Relaxed crystal structures

AgBrF4 (I4/mcm), relaxed in r2SCAN:
{"group": "I4/mcm", "cell": {"a": 5.879, "c": 10.52}, "sites": [["Ag", "4a", 0, 0, 0.25], ["Br", "4d", 0, 0.5, 0], ["F", "16l", 0.1624, 0.6624, 0.1306]]}

TlIF4 (I4/mcm), relaxed in r2SCAN:
{"group": "I4/mcm", "cell": {"a": 6.542, "c": 11.663}, "sites": [["Tl", "4a", 0, 0, 0.25], ["I", "4d", 0, 0.5, 0], ["F", "16l", 0.1553, 0.6553, 0.1247]]}

TlAuF4 (Immm), relaxed in r2SCAN:
{"group": "Immm", "cell": {"a": 5.188, "b": 6.468, "c": 12.008}, "sites": [["Tl", "4j", 0.5, 0, 0.2798], ["Au", "2a", 0, 0, 0], ["Au", "2c", 0.5, 0.5, 0], ["F", "4g", 0, 0.2979, 0], ["F", "4i", 0, 0, 0.1612], ["F", "8l", 0, 0.2098, 0.384]]}

TlScF4 (I4/mcm), relaxed in r2SCAN:
{"group": "I4/mcm", "cell": {"a": 5.485, "c": 13.311}, "sites": [["Tl", "4b", 0, 0.5, 0.25], ["Sc", "4c", 0, 0, 0], ["F", "8f", 0, 0, 0.1491], ["F", "8h", 0.1778, 0.6778, 0]]}

AgAuF4 (Immm), relaxed in r2SCAN:
{"group": "Immm", "cell": {"a": 4.921, "b": 6.226, "c": 10.983}, "sites": [["Ag", "4j", 0.5, 0, 0.2798], ["Au", "2a", 0, 0, 0], ["Au", "2c", 0.5, 0.5, 0], ["F", "4g", 0, 0.3087, 0], ["F", "4i", 0, 0, 0.1755], ["F", "8l", 0, 0.2265, 0.3757]]}
